Relaxed structures: P-6m2 NbN(10-10) on R-3c NdAlO3(11-20)

9 cells of NbN(10-10) on 2 of NdAlO3(11-20), with [1-210] along [1-102]; the film is strained by +3.1% and +0.6% in the plane and −0.9% along its normal. The learned potential PET-MAD placed the film on the substrate, for up to three pairs of terminations. DFT then relaxed up to 6 Å on each side of the interface, with the rest of the substrate held and the rest of the film rigid, and the same atoms of each slab alone.

The interface (28 Al, 45 N, 45 Nb, 28 Nd and 84 O atoms), relaxed in r2SCAN+rVV10:
230
Lattice="5.1956 7.4897 0 -5.3569 7.4897 0 0 0 44.8" pbc="T T F"
O 1.613 3.714 7.239
O -1.74 7.522 7.242
O 3.536 7.522 7.242
O 1.532 11.204 7.239
O -0.058 5.619 8.107
O -0.139 13.109 8.107
Nd -2.7 5.621 8.162
Nd 2.576 5.621 8.162
Nd -2.741 9.364 8.232
Nd 2.535 9.364 8.232
O -0.021 1.87 8.308
O -0.102 9.36 8.308
Al 0.165 3.769 8.35
Al -0.289 7.466 8.351
Al 4.988 7.466 8.351
Al 0.085 11.259 8.35
O -1.453 3.815 9.384
O -3.949 7.42 9.391
O 1.327 7.42 9.391
O -1.534 11.305 9.384
O 1.147 3.821 9.859
O -1.272 7.41 9.858
O 4.005 7.41 9.858
O 1.067 11.311 9.859
O -2.737 9.362 10.813
O 2.539 9.362 10.813
Nd -0.02 1.873 10.949
Nd -0.101 9.363 10.949
Al -2.671 3.734 10.971
Nd -0.06 5.619 10.986
Al -2.727 7.5 10.972
Al 2.549 7.5 10.972
Al -2.752 11.224 10.971
Nd -0.141 13.108 10.986
O -2.7 5.616 11.118
O 2.576 5.616 11.118
O -1.241 3.617 12.19
O -4.157 7.618 12.192
O 1.12 7.618 12.192
O -1.322 11.107 12.19
O 1.403 3.613 12.467
O -1.525 7.619 12.467
O 3.752 7.619 12.467
O 1.322 11.103 12.467
O -0.061 5.617 13.415
O -0.141 13.107 13.415
Al 0 0 13.665
Al -0.04 3.745 13.665
Nd -2.699 5.617 13.665
Nd 2.578 5.617 13.665
Al -0.081 7.49 13.665
Nd -2.739 9.362 13.665
Nd 2.537 9.362 13.665
Al -0.121 11.235 13.665
O -0.02 1.872 13.916
O -0.101 9.362 13.916
O -1.486 3.921 14.869
O -3.912 7.313 14.869
O 1.365 7.313 14.869
O -1.566 11.411 14.869
O 1.152 3.921 15.12
O -1.273 7.313 15.12
O 4.003 7.313 15.12
O 1.072 11.411 15.12
O -2.739 9.362 16.073
O 2.537 9.362 16.073
Nd -0.02 1.872 16.324
Al -2.678 3.745 16.324
Al 2.598 3.745 16.324
Nd -0.061 5.617 16.324
Al -2.719 7.49 16.324
Al 2.558 7.49 16.324
Nd -0.101 9.362 16.324
Nd -0.141 13.107 16.324
O -2.699 5.617 16.574
O 2.578 5.617 16.574
O -1.233 3.568 17.527
O -4.164 7.666 17.527
O 1.112 7.666 17.527
O -1.314 11.058 17.527
O 1.405 3.568 17.778
O -1.526 7.666 17.778
O 3.75 7.666 17.778
O 1.324 11.058 17.778
O -0.061 5.617 18.731
O -0.141 13.107 18.731
Al 0 0 18.982
Al -0.04 3.745 18.982
Nd -2.699 5.617 18.982
Nd 2.578 5.617 18.982
Al -0.081 7.49 18.982
Nd -2.739 9.362 18.982
Nd 2.537 9.362 18.982
Al -0.121 11.235 18.982
O -0.02 1.872 19.233
O -0.101 9.362 19.233
O -1.53 3.852 20.138
O -3.868 7.382 20.138
O 1.425 7.365 20.117
O -1.627 11.359 20.117
O 1.101 3.874 20.515
O -1.24 7.37 20.46
O 4.054 7.362 20.515
O 1.038 11.356 20.46
O 2.562 9.327 21.548
O -2.767 9.398 21.548
Nd -0.021 1.872 21.636
Al -2.675 3.763 21.628
Al 2.615 3.805 21.624
Al 2.539 7.43 21.624
Al -2.724 7.473 21.627
Nd -0.101 9.362 21.627
O -2.698 5.618 21.727
Nd -0.079 5.603 21.718
Nd -0.124 13.121 21.718
O 2.579 5.618 21.798
O 1.067 7.462 22.721
O -1.27 11.261 22.721
O -1.156 3.669 22.777
O -4.243 7.565 22.777
O -1.545 7.507 23.109
O 1.342 11.22 23.109
O 1.388 3.794 23.382
O 3.765 7.443 23.382
O -0.1 9.363 24.044
Nd -2.7 5.618 24.225
Al -0.042 7.554 24.208
Nd 2.524 9.324 24.196
Nd -2.728 9.402 24.195
Al -0.161 11.171 24.209
Nd 2.577 5.618 24.43
O -0.181 5.671 24.389
O -0.024 13.055 24.389
Al -0.244 3.746 24.475
Al -5.156 7.49 24.476
O -0.021 1.874 24.639
O -1.967 3.691 25.206
O -3.433 7.545 25.206
O 1.387 7.748 25.254
O -1.589 10.975 25.254
N -0.973 8.033 26.641
N 0.768 10.694 26.641
N -0.175 3.964 26.762
N -2.701 5.618 26.798
N 3.138 8.929 26.778
N -3.343 9.798 26.778
N -0.03 14.762 26.761
N 1.436 6.274 26.975
N -1.642 12.453 26.973
Nb -0.022 1.873 27.333
Nb -2.366 3.553 27.261
Nb -3.035 7.684 27.261
Nb 1.072 8.468 27.259
Nb -1.277 10.259 27.258
Nb -0.638 6.023 27.392
Nb 0.432 12.704 27.392
Nb 1.707 4.336 27.524
Nb 3.444 6.901 27.523
N -1.203 2.718 29.087
N -1.825 6.868 29.105
N 2.238 7.727 29.149
N -4.199 8.519 29.087
N -0.103 9.364 29.063
N -2.444 11.001 29.149
N 1.619 11.859 29.105
N 0.509 5.18 29.197
N -0.715 13.547 29.196
Nb -1.527 4.78 29.936
Nb -3.875 6.457 29.935
Nb 0.209 7.292 29.931
Nb -2.143 8.946 29.922
Nb 1.937 9.782 29.922
Nb -0.416 11.436 29.931
Nb 0.835 3.102 29.964
Nb 2.575 5.619 29.998
Nb 4.316 8.136 29.964
N -0.337 3.955 31.636
N -2.7 5.619 31.636
N 1.395 6.451 31.636
N -5.063 7.284 31.636
N -0.968 8.116 31.636
N 3.127 8.948 31.636
N -3.331 9.78 31.636
N 0.764 10.612 31.636
N -1.599 12.277 31.636
Nb -0.024 1.873 32.472
Nb -2.387 3.538 32.472
Nb 1.708 4.37 32.472
Nb -0.655 6.034 32.472
Nb 3.439 6.866 32.472
Nb -3.018 7.699 32.472
Nb 1.077 8.531 32.472
Nb -1.286 10.195 32.472
Nb 0.445 12.692 32.472
N -1.205 2.707 34.162
N 0.527 5.204 34.162
N -1.836 6.868 34.162
N 2.259 7.7 34.162
N -4.199 8.532 34.162
N -0.104 9.365 34.162
N -2.467 11.029 34.162
N 1.627 11.861 34.162
N -0.735 13.525 34.162
Nb 0.843 3.122 35.011
Nb -1.52 4.787 35.011
Nb 2.575 5.619 35.011
Nb -3.883 6.451 35.011
Nb 0.212 7.283 35.011
Nb 4.306 8.115 35.011
Nb -2.151 8.948 35.011
Nb 1.943 9.78 35.011
Nb -0.42 11.444 35.011
N -0.339 3.954 36.707
N -2.702 5.618 36.707
N 1.393 6.45 36.707
N -5.065 7.283 36.707
N -0.97 8.115 36.707
N 3.125 8.947 36.707
N -3.333 9.779 36.707
N 0.762 10.611 36.707
N -1.601 12.276 36.707
Nb -0.024 1.875 37.476
Nb -2.387 3.54 37.476
Nb 1.707 4.372 37.476
Nb -0.656 6.036 37.476
Nb 3.439 6.868 37.476
Nb -3.018 7.701 37.476
Nb 1.076 8.533 37.476
Nb -1.287 10.197 37.476
Nb 0.445 12.694 37.476

The strained slab of P-6m2 NbN(10-10) alone (45 N and 45 Nb atoms), relaxed in r2SCAN+rVV10:
90
Lattice="5.1956 7.4897 0 -5.3569 7.4897 0 0 0 24" pbc="T T F"
N -0.34 3.959 6.698
N -2.703 5.623 6.698
N 1.392 6.455 6.698
N -5.066 7.287 6.698
N -0.971 8.12 6.698
N 3.124 8.952 6.698
N -3.334 9.784 6.698
N 0.761 10.616 6.698
N -1.602 12.281 6.698
Nb -0.024 1.878 7.263
Nb -2.387 3.543 7.263
Nb 1.707 4.375 7.263
Nb -0.655 6.039 7.263
Nb 3.439 6.871 7.263
Nb -3.018 7.704 7.263
Nb 1.076 8.536 7.263
Nb -1.287 10.2 7.263
Nb 0.445 12.697 7.263
N -1.206 2.71 9.021
N 0.526 5.207 9.021
N -1.837 6.871 9.021
N 2.258 7.704 9.021
N -4.2 8.536 9.021
N -0.105 9.368 9.021
N -2.468 11.032 9.021
N 1.627 11.865 9.021
N -0.736 13.529 9.021
Nb 0.842 3.126 9.837
Nb -1.521 4.791 9.837
Nb 2.574 5.623 9.837
Nb -3.884 6.455 9.837
Nb 0.211 7.287 9.837
Nb 4.305 8.12 9.837
Nb -2.152 8.952 9.837
Nb 1.942 9.784 9.837
Nb -0.421 11.448 9.837
N -0.339 3.959 11.53
N -2.702 5.623 11.53
N 1.393 6.456 11.53
N -5.065 7.288 11.53
N -0.97 8.12 11.53
N 3.125 8.952 11.53
N -3.333 9.784 11.53
N 0.762 10.617 11.53
N -1.601 12.281 11.53
Nb -0.026 1.877 12.366
Nb -2.389 3.542 12.366
Nb 1.706 4.374 12.366
Nb -0.657 6.038 12.366
Nb 3.438 6.871 12.366
Nb -3.02 7.703 12.366
Nb 1.075 8.535 12.366
Nb -1.288 10.199 12.366
Nb 0.444 12.696 12.366
N -1.207 2.711 14.056
N 0.525 5.208 14.056
N -1.838 6.872 14.056
N 2.257 7.704 14.056
N -4.201 8.537 14.056
N -0.106 9.369 14.056
N -2.469 11.033 14.056
N 1.626 11.865 14.056
N -0.737 13.53 14.056
Nb 0.841 3.126 14.904
Nb -1.522 4.791 14.904
Nb 2.573 5.623 14.904
Nb -3.885 6.455 14.904
Nb 0.21 7.287 14.904
Nb 4.304 8.12 14.904
Nb -2.153 8.952 14.904
Nb 1.941 9.784 14.904
Nb -0.421 11.448 14.904
N -0.341 3.958 16.601
N -2.704 5.622 16.601
N 1.391 6.455 16.601
N -5.067 7.287 16.601
N -0.972 8.119 16.601
N 3.123 8.951 16.601
N -3.335 9.783 16.601
N 0.76 10.615 16.601
N -1.603 12.28 16.601
Nb -0.026 1.88 17.37
Nb -2.389 3.544 17.37
Nb 1.706 4.376 17.37
Nb -0.657 6.04 17.37
Nb 3.437 6.873 17.37
Nb -3.02 7.705 17.37
Nb 1.074 8.537 17.37
Nb -1.288 10.201 17.37
Nb 0.443 12.698 17.37
